Relaxed structures from a DFT study of interstitial H in amorphous In-Ga-Zn oxide (In:Ga:Zn = 1:3:2)

They can include metastable forms and reference structures, such as a clean host or a free molecule. Learned potentials proposed many of the starting structures, and made any amorphous part.

A periodic cell (Ga36HIn12O96Zn24, charge -1), relaxed in r2SCAN:
169
Lattice="12.7676 0 0 0 12.7676 0 0 0 12.7676" pbc="T T T"
Ga 2.498 5.868 0.013
In 3.087 2.323 0.079
O 8.809 6.432 0.199
O 3.612 4.408 0.327
O 3.39 0.154 0.441
O 11.156 0.342 0.434
Ga 8.932 3.866 0.542
O 5.655 6.383 0.517
Ga 7.227 7.386 0.493
In 12.401 4.345 0.618
O 4.261 9.145 0.642
O 0.493 8.461 0.942
O 7.202 9.315 0.904
Zn 1.689 12.031 0.923
Zn 9.309 0.242 1.022
Ga 2.388 9.135 1.04
Ga 11.747 9.488 1.109
O 6.311 0.913 1.17
Ga 8.808 10.173 1.156
Ga 12.417 1.376 1.268
O 8.858 2.084 1.321
O 11.586 6.313 1.287
O 6.664 3.891 1.442
O 2.57 7.259 1.432
O 10.034 8.816 1.386
Ga 4.917 12.591 1.602
O 1.253 5.192 1.705
Zn 5.544 9.677 1.918
Ga 7.161 2.229 2.044
Ga 0.552 6.923 2.028
Zn 4.418 6.98 1.956
O 2.516 2.619 2.08
O 11.878 2.915 2.145
In 9.624 6.653 2.211
O 2.19 10.589 2.203
O 0.785 0.372 2.323
O 9.4 4.497 2.314
O 7.491 6.984 2.44
O 8.918 11.484 2.482
Ga 2.661 4.336 2.608
Zn 6.356 5.219 2.742
O 11.872 10.316 2.746
O 5.612 11.283 2.947
O 4.188 0.619 3.139
O 4.234 5.284 3.062
Ga 10.55 3.434 3.307
O 5.215 8.273 3.29
Zn 2.266 1.362 3.535
In 0.796 11.338 3.627
O 0.24 7.611 3.749
Zn 10.353 11.372 3.808
O 7.052 2.081 3.879
Zn 11.348 8.617 3.886
Zn 7.405 11.148 3.891
Ga 6.848 7.665 4.113
O 9.989 7.223 4.164
O 10.105 1.907 4.283
O 1.853 4.737 4.266
Ga 4.233 11.962 4.378
O 7.754 9.254 4.501
Zn 5.267 1.738 4.644
O 11.446 4.42 4.627
O 6.609 5.812 4.573
O 11.914 12.2 4.724
O 2.297 12.414 4.744
Zn 3.482 5.78 4.789
O 2.937 7.637 4.792
Ga 8.432 1.437 4.895
Ga 4.361 8.739 4.905
O 8.588 12.303 4.999
O 3.53 2.424 5.128
Ga 0.439 3.951 5.055
O 0.711 2.108 5.204
Ga 1.242 8.147 5.213
O 10.644 9.901 5.156
O 3.809 10.392 5.29
Zn 10.082 5.71 5.447
O 0.978 9.999 5.447
O 5.538 12.714 5.513
In 11.628 1.231 5.668
O 5.751 8.013 5.847
O 8.728 4.335 5.922
Ga 6.964 4.772 6.029
In 9.139 8.803 6.022
Zn 2.331 1.232 6.36
O 5.822 3.309 6.373
In 11.934 10.931 6.533
Ga 2.343 11.093 6.481
Ga 3.942 3.461 6.622
O 8.425 1.601 6.742
O 3.474 5.266 6.661
O 0.527 4.566 6.841
O 9.736 7.051 6.868
O 1.012 7.39 6.876
Ga 8.774 12.233 6.885
O 3.346 12.5 7.194
O 10.597 12.567 7.182
O 0.795 12.151 7.324
O 11.303 2.344 7.393
Zn 9.384 3.294 7.446
Ga 1.829 5.808 7.358
Ga 5.212 12.365 7.358
O 8.875 10.325 7.49
O 6.514 5.718 7.592
Ga 5.83 7.427 7.555
Zn 6.756 2.031 7.685
O 7.196 12.2 7.8
O 2.912 2.586 7.857
O 11.733 9.451 7.941
O 5.279 10.532 7.939
O 2.377 9.909 8.022
Ga 12.174 3.813 8.054
Zn 0.749 8.799 8.316
O 10.535 4.667 8.395
Ga 7.115 10.398 8.389
O 5.383 1.079 8.545
O 4.287 7.632 8.516
O 7.073 8.474 8.453
In 10.146 6.714 8.841
Ga 4 9.473 8.781
Zn 10.919 0.895 8.868
O 7.667 3.329 8.93
Zn 10.32 10.077 9.085
Ga 1.253 12.208 9.126
O 1.894 5.755 9.167
Ga 6.953 5.022 9.286
In 3.779 1.746 9.6
Zn 3.783 6.111 9.749
O 12.668 3.706 9.814
O 8.276 6.165 9.824
O 12.739 0.791 9.886
O 9.625 8.478 9.932
O 10.254 11.902 10.012
O 2.845 12.579 10.007
O 10.051 2.229 10.051
Ga 7.86 7.987 10.076
O 0.321 10.95 10.06
O 0.734 8.124 10.177
O 7.545 10.565 10.215
O 5.398 5.042 10.255
Zn 10.791 4.035 10.413
Ga 0.591 6.286 10.394
Ga 8.306 2.46 10.495
O 11.451 6.206 10.458
O 4.435 9.723 10.553
Ga 0.615 2.318 10.757
Ga 8.598 11.932 10.836
O 7.706 0.77 10.892
O 2.394 2.53 10.889
Ga 0.576 9.566 11.255
O 3.257 6.857 11.438
O 6.69 8.109 11.478
In 3.61 11.381 11.544
In 11.858 12.139 11.462
O 4.935 2.276 11.617
O 7.779 3.666 11.806
Zn 4.625 8.091 11.776
Zn 6.423 10.109 11.773
Zn 6.123 0.793 11.978
O 0.876 5.461 11.979
Zn 10.54 6.389 12.153
O 11.802 10.126 12.172
O 2.029 10.152 12.236
O 10.523 4.26 12.345
In 5.634 4.352 12.289
O 5.512 11.684 12.438
H 0.791 12.514 12.383
O 0.375 2.433 12.617
O 8.863 11.485 12.604

A periodic cell (Ga36HIn12O96Zn24, charge -1), relaxed in HSE06:
169
Lattice="12.7676 0 0 0 12.7676 0 0 0 12.7676" pbc="T T T"
Ga 2.495 5.872 0
In 3.112 2.328 0.07
O 8.833 6.507 0.187
O 3.603 4.412 0.299
O 3.401 0.159 0.446
O 11.164 0.344 0.422
Ga 8.992 3.8 0.533
O 5.683 6.357 0.542
Ga 7.229 7.391 0.493
In 12.41 4.347 0.613
O 4.259 9.088 0.683
O 0.488 8.469 0.947
O 7.211 9.315 0.904
Zn 1.703 12.039 0.937
Zn 9.324 0.221 1.035
Ga 2.38 9.136 1.051
Ga 11.759 9.507 1.122
O 6.335 0.877 1.178
Ga 8.817 10.165 1.16
Ga 12.425 1.378 1.252
O 8.852 2.062 1.332
O 11.589 6.308 1.28
O 2.544 7.251 1.418
O 10.057 8.835 1.412
O 6.581 3.851 1.462
Ga 4.925 12.586 1.606
O 1.242 5.187 1.702
Zn 4.403 7.013 1.931
Zn 5.558 9.673 1.923
Ga 7.15 2.222 2.042
Ga 0.548 6.922 2.021
O 2.544 2.625 2.061
O 11.859 2.911 2.118
In 9.621 6.641 2.193
O 2.175 10.585 2.209
O 0.784 0.382 2.322
O 9.405 4.482 2.283
O 7.499 6.985 2.44
O 8.928 11.469 2.489
Ga 2.655 4.341 2.592
Zn 6.322 5.234 2.716
O 11.889 10.332 2.755
O 5.612 11.278 2.947
O 4.206 5.31 3.045
O 4.2 0.609 3.141
Ga 10.554 3.432 3.299
O 5.225 8.274 3.299
Zn 2.292 1.359 3.511
In 0.8 11.351 3.636
O 0.248 7.619 3.743
Zn 10.37 11.357 3.811
O 7.055 2.067 3.876
Zn 11.343 8.605 3.881
Zn 7.415 11.132 3.894
O 9.997 7.202 4.135
Ga 6.852 7.654 4.111
O 10.1 1.917 4.29
O 1.839 4.714 4.251
Ga 4.231 11.961 4.386
O 7.76 9.235 4.525
Zn 5.268 1.73 4.644
O 11.443 4.414 4.615
O 6.609 5.81 4.564
O 11.918 12.208 4.736
O 2.301 12.419 4.73
Zn 3.441 5.79 4.773
O 2.934 7.653 4.793
Ga 8.429 1.43 4.893
Ga 4.367 8.738 4.907
O 8.585 12.303 5.003
O 3.53 2.417 5.131
Ga 0.429 3.948 5.059
O 0.687 2.113 5.228
Ga 1.242 8.161 5.209
O 10.656 9.892 5.162
O 3.808 10.389 5.286
Zn 10.075 5.72 5.443
O 0.983 10.01 5.447
O 5.531 12.712 5.518
In 11.614 1.236 5.667
O 8.715 4.361 5.945
O 5.745 8.009 5.852
Ga 6.951 4.784 6.028
In 9.15 8.816 6.033
Zn 2.332 1.225 6.351
O 5.81 3.325 6.376
In 11.939 10.945 6.531
Ga 2.347 11.082 6.49
Ga 3.931 3.463 6.615
O 3.441 5.257 6.645
O 8.412 1.605 6.735
O 0.508 4.574 6.84
O 9.763 7.077 6.869
O 1.011 7.397 6.866
Ga 8.771 12.233 6.883
O 3.348 12.492 7.182
O 10.59 12.57 7.181
O 0.804 12.141 7.334
O 11.293 2.344 7.388
Zn 9.378 3.293 7.443
Ga 1.811 5.812 7.356
Ga 5.21 12.361 7.359
O 8.87 10.327 7.488
O 6.499 5.723 7.595
Ga 5.832 7.438 7.559
Zn 6.743 2.043 7.682
O 7.196 12.196 7.794
O 2.928 2.58 7.858
O 11.748 9.493 7.946
Ga 12.165 3.808 8.048
O 2.387 9.9 8.02
O 5.283 10.535 7.951
Zn 0.748 8.803 8.318
O 10.533 4.666 8.394
Ga 7.118 10.404 8.396
O 5.378 1.073 8.543
O 4.301 7.639 8.532
O 7.068 8.483 8.463
In 10.121 6.697 8.84
Ga 4.004 9.475 8.784
Zn 10.919 0.897 8.872
O 7.643 3.327 8.947
Zn 10.314 10.068 9.084
Ga 1.25 12.209 9.131
O 1.881 5.769 9.163
Ga 6.933 5.02 9.283
In 3.777 1.734 9.589
O 12.669 3.682 9.8
Zn 3.779 6.108 9.751
O 8.255 6.165 9.812
O 12.741 0.786 9.892
O 9.613 8.463 9.917
O 10.031 2.236 10.038
O 10.261 11.9 10.028
O 2.851 12.574 9.995
Ga 7.85 7.983 10.08
O 0.341 10.958 10.083
O 0.729 8.137 10.188
O 7.554 10.577 10.216
O 5.399 5.034 10.273
Zn 10.801 4.025 10.404
O 11.45 6.211 10.439
Ga 0.585 6.303 10.393
Ga 8.294 2.459 10.5
O 4.419 9.742 10.556
Ga 0.622 2.312 10.756
Ga 8.609 11.936 10.845
O 7.711 0.767 10.904
O 2.402 2.494 10.893
Ga 0.592 9.575 11.27
O 3.267 6.858 11.437
O 6.681 8.118 11.481
In 3.603 11.398 11.538
In 11.868 12.136 11.463
O 4.942 2.274 11.625
O 7.8 3.649 11.838
Zn 4.608 8.121 11.764
Zn 6.437 10.12 11.775
Zn 6.128 0.787 11.992
O 0.87 5.477 11.975
Zn 10.559 6.398 12.149
O 11.825 10.141 12.189
O 2.051 10.152 12.245
O 10.544 4.26 12.337
In 5.636 4.351 12.304
O 5.492 11.672 12.44
H 0.8 12.526 12.377
O 0.367 2.442 12.607
O 8.863 11.474 12.61

A periodic cell (Ga36HIn12O96Zn24, charge -1), relaxed in r2SCAN:
169
Lattice="12.7676 0 0 0 12.7676 0 0 0 12.7676" pbc="T T T"
Ga 2.495 5.883 0.002
In 3.065 2.323 0.072
O 8.804 6.38 0.209
O 3.603 4.416 0.318
O 3.421 0.152 0.449
O 11.197 0.327 0.424
Ga 8.921 3.896 0.53
O 5.637 6.419 0.492
Ga 7.241 7.378 0.498
In 12.401 4.342 0.624
O 4.258 9.214 0.616
O 0.488 8.455 0.937
O 7.216 9.306 0.919
Zn 1.709 12.055 0.923
Zn 9.344 0.261 0.985
Ga 2.383 9.132 1.02
Ga 11.751 9.501 1.055
Ga 8.821 10.179 1.138
O 6.321 0.94 1.167
Ga 12.433 1.378 1.269
O 8.87 2.098 1.301
O 11.581 6.303 1.284
O 10.043 8.809 1.322
O 6.676 3.908 1.438
O 2.589 7.269 1.427
Ga 4.944 12.606 1.598
O 1.258 5.202 1.704
Zn 5.55 9.68 1.906
Ga 7.183 2.243 2.042
Ga 0.544 6.922 2.017
Zn 4.423 6.955 1.968
O 2.546 2.617 2.085
O 11.885 2.913 2.155
In 9.631 6.643 2.216
O 2.181 10.591 2.18
O 0.808 0.39 2.339
O 9.398 4.493 2.323
O 7.495 6.968 2.437
O 8.932 11.482 2.47
Ga 2.665 4.338 2.595
O 11.859 10.305 2.712
Zn 6.379 5.198 2.769
O 5.631 11.284 2.951
O 4.205 0.623 3.14
O 4.248 5.268 3.064
Ga 10.552 3.43 3.307
O 5.226 8.268 3.271
Zn 2.284 1.378 3.557
In 0.773 11.339 3.581
O 0.229 7.588 3.741
Zn 10.359 11.379 3.792
O 7.052 2.089 3.877
Zn 11.348 8.62 3.861
Zn 7.438 11.135 3.866
Ga 6.861 7.662 4.104
O 9.997 7.22 4.162
O 10.103 1.904 4.28
O 1.86 4.722 4.26
Ga 4.274 11.949 4.343
O 7.768 9.249 4.48
Zn 5.265 1.748 4.647
O 11.448 4.415 4.629
O 6.623 5.813 4.583
O 11.917 12.2 4.703
O 2.315 12.373 4.723
Zn 3.491 5.754 4.79
O 2.948 7.616 4.763
Ga 8.43 1.445 4.897
Ga 4.368 8.72 4.881
O 8.574 12.309 4.994
O 3.509 2.391 5.146
Ga 0.442 3.943 5.053
O 10.651 9.904 5.138
O 0.717 2.096 5.209
Ga 1.251 8.122 5.179
O 3.834 10.38 5.273
O 0.987 9.969 5.401
Zn 10.076 5.697 5.458
O 5.49 12.728 5.541
In 11.623 1.227 5.665
O 5.762 8.023 5.832
O 8.726 4.321 5.952
Ga 6.966 4.768 6.042
In 9.146 8.809 6.008
O 5.81 3.304 6.346
Ga 2.323 11.12 6.305
Zn 2.293 1.237 6.407
In 11.921 10.934 6.527
Ga 3.935 3.441 6.629
O 8.42 1.597 6.745
O 3.483 5.251 6.66
O 0.541 4.573 6.833
O 9.713 7.055 6.857
O 1.064 7.408 6.868
Ga 8.765 12.243 6.883
O 10.593 12.575 7.163
O 0.806 12.099 7.257
O 3.283 12.451 7.254
O 11.328 2.353 7.382
Ga 1.845 5.803 7.357
Ga 5.184 12.358 7.371
Zn 9.392 3.276 7.493
Ga 5.813 7.438 7.541
O 8.866 10.326 7.475
O 6.479 5.725 7.586
Zn 6.741 2.025 7.666
O 7.183 12.2 7.795
O 2.905 2.571 7.867
O 11.721 9.443 7.926
O 5.269 10.53 7.933
Ga 12.189 3.82 8.054
O 2.353 10.024 8.128
Zn 0.718 8.76 8.3
O 10.558 4.697 8.351
Ga 7.114 10.403 8.386
O 5.357 1.083 8.519
O 4.239 7.651 8.463
O 7.041 8.48 8.462
In 10.141 6.719 8.828
Ga 4.024 9.475 8.811
Zn 10.944 0.903 8.868
O 7.585 3.343 8.918
Ga 1.67 11.765 8.901
Zn 10.313 10.088 9.078
O 1.897 5.76 9.164
Ga 6.921 5.042 9.282
In 3.762 1.705 9.614
O 12.683 3.768 9.821
Zn 3.768 6.144 9.751
O 8.269 6.164 9.804
O 9.967 2.318 9.908
O 9.622 8.48 9.909
O 12.565 0.883 10.006
O 0.425 10.978 10.008
O 10.256 11.889 9.993
O 2.967 12.483 10.02
Ga 7.862 7.985 10.065
O 0.709 8.102 10.149
O 7.552 10.576 10.206
O 5.38 5.09 10.267
Zn 10.782 4.046 10.394
Ga 0.567 6.256 10.381
Ga 8.257 2.485 10.471
O 11.427 6.205 10.461
O 4.49 9.691 10.57
Ga 0.579 2.334 10.77
Ga 8.614 11.943 10.824
O 7.714 0.781 10.891
O 2.371 2.485 10.882
Ga 0.591 9.575 11.197
O 3.247 6.888 11.437
In 11.941 12.176 11.395
O 6.729 8.11 11.489
O 4.927 2.279 11.611
In 3.66 11.321 11.617
O 7.757 3.684 11.798
Zn 4.665 8.059 11.82
Zn 6.458 10.109 11.776
Zn 6.13 0.803 11.977
O 0.868 5.475 11.984
O 11.833 10.156 12.123
Zn 10.54 6.379 12.16
O 2.037 10.107 12.204
O 10.527 4.243 12.338
In 5.623 4.356 12.285
H 0.851 12.523 12.387
O 5.562 11.686 12.467
O 8.85 11.498 12.598
O 0.427 2.46 12.655

A periodic cell (Ga36HIn12O96Zn24, charge -1), relaxed in HSE06:
169
Lattice="12.7676 0 0 0 12.7676 0 0 0 12.7676" pbc="T T T"
In 3.085 2.328 0.063
O 8.828 6.458 0.194
O 3.592 4.418 0.29
O 11.208 0.325 0.42
O 3.428 0.161 0.452
Ga 8.979 3.822 0.521
O 5.667 6.383 0.516
Ga 7.241 7.381 0.495
In 12.406 4.343 0.619
O 4.262 9.106 0.686
O 0.484 8.466 0.941
O 7.226 9.306 0.913
Zn 1.721 12.063 0.94
Zn 9.363 0.238 1.001
Ga 2.374 9.128 1.034
Ga 11.764 9.523 1.062
Ga 8.828 10.172 1.138
O 6.341 0.903 1.177
Ga 12.444 1.379 1.256
O 8.861 2.071 1.314
O 11.584 6.299 1.274
O 10.067 8.832 1.339
O 2.548 7.251 1.416
O 6.596 3.865 1.459
Ga 4.946 12.599 1.602
O 1.24 5.189 1.703
Zn 4.406 7.01 1.933
Zn 5.572 9.677 1.914
Ga 7.168 2.234 2.042
Ga 0.541 6.92 2.006
O 2.581 2.624 2.07
O 11.865 2.906 2.129
In 9.626 6.627 2.194
O 2.17 10.587 2.186
O 0.811 0.401 2.344
O 9.405 4.476 2.288
O 7.502 6.968 2.434
O 8.941 11.464 2.477
Ga 2.661 4.345 2.577
Zn 6.33 5.221 2.736
O 11.877 10.32 2.718
O 4.218 5.306 3.041
O 5.632 11.28 2.955
O 4.212 0.609 3.142
Ga 10.556 3.427 3.299
O 5.24 8.27 3.286
Zn 2.309 1.38 3.539
In 0.776 11.352 3.587
O 0.237 7.594 3.733
Zn 10.377 11.361 3.792
O 7.054 2.07 3.876
Zn 11.344 8.607 3.853
Zn 7.451 11.117 3.871
O 10.003 7.198 4.129
Ga 6.867 7.65 4.103
O 1.851 4.698 4.247
O 10.099 1.914 4.288
Ga 4.279 11.944 4.348
O 7.775 9.228 4.506
O 11.446 4.408 4.617
O 6.623 5.81 4.571
Zn 5.266 1.739 4.653
O 11.92 12.207 4.714
O 2.32 12.369 4.719
Zn 3.451 5.768 4.77
O 2.945 7.634 4.767
Ga 8.429 1.436 4.895
Ga 4.377 8.718 4.886
O 8.571 12.307 5
O 3.507 2.381 5.148
Ga 0.434 3.939 5.055
O 10.666 9.893 5.144
O 0.696 2.099 5.231
Ga 1.249 8.134 5.173
O 3.837 10.377 5.272
O 0.991 9.977 5.397
Zn 10.071 5.707 5.453
O 5.48 12.726 5.55
In 11.611 1.232 5.664
O 5.757 8.017 5.841
O 8.713 4.349 5.978
Ga 6.953 4.78 6.037
In 9.159 8.822 6.02
O 5.797 3.319 6.344
Ga 2.325 11.12 6.294
Zn 2.295 1.233 6.405
In 11.925 10.95 6.525
Ga 3.923 3.447 6.618
O 3.45 5.246 6.642
O 8.408 1.601 6.738
O 0.523 4.58 6.83
O 9.75 7.082 6.856
O 1.061 7.415 6.859
Ga 8.763 12.244 6.882
O 10.587 12.578 7.16
O 0.816 12.089 7.255
O 3.281 12.44 7.254
O 11.32 2.354 7.375
Ga 1.825 5.808 7.353
Ga 5.182 12.355 7.377
Zn 9.388 3.275 7.491
Ga 5.815 7.447 7.547
O 8.862 10.328 7.474
O 6.462 5.728 7.587
Zn 6.728 2.039 7.66
O 7.184 12.196 7.791
O 2.921 2.569 7.866
O 11.74 9.489 7.936
Ga 12.18 3.817 8.049
O 5.274 10.534 7.95
O 2.366 10.02 8.132
Zn 0.719 8.765 8.301
O 10.557 4.698 8.351
Ga 7.119 10.409 8.393
O 5.353 1.08 8.517
O 4.256 7.658 8.486
O 7.038 8.488 8.47
In 10.116 6.702 8.826
Ga 4.031 9.478 8.821
Zn 10.938 0.908 8.873
O 7.554 3.339 8.937
Ga 1.695 11.752 8.884
Zn 10.307 10.078 9.081
O 1.88 5.776 9.158
Ga 6.899 5.039 9.278
In 3.765 1.707 9.606
O 12.682 3.748 9.809
Zn 3.762 6.134 9.753
O 8.246 6.163 9.79
O 9.94 2.329 9.889
O 9.607 8.465 9.896
O 12.541 0.893 10.028
O 0.469 11.001 10.03
O 10.26 11.882 10.008
O 2.983 12.491 10
Ga 7.85 7.978 10.069
O 0.711 8.123 10.16
O 7.555 10.587 10.21
O 5.377 5.076 10.283
Zn 10.789 4.036 10.383
O 11.429 6.216 10.441
Ga 0.564 6.282 10.383
Ga 8.241 2.483 10.476
O 4.476 9.716 10.582
Ga 0.583 2.332 10.772
Ga 8.622 11.944 10.834
O 7.716 0.777 10.904
O 2.376 2.451 10.885
Ga 0.622 9.595 11.208
O 3.253 6.884 11.435
In 11.95 12.179 11.394
O 6.712 8.113 11.488
O 4.933 2.275 11.617
In 3.647 11.359 11.6
O 7.775 3.664 11.831
Zn 4.647 8.081 11.805
Zn 6.458 10.115 11.771
Zn 6.134 0.796 11.995
O 0.859 5.492 11.98
O 11.868 10.176 12.132
Zn 10.56 6.391 12.155
O 2.076 10.108 12.216
O 10.545 4.241 12.327
In 5.625 4.353 12.301
H 0.862 12.534 12.387
O 5.531 11.665 12.484
O 8.851 11.491 12.603
O 0.424 2.47 12.65
Ga 2.49 5.882 12.758
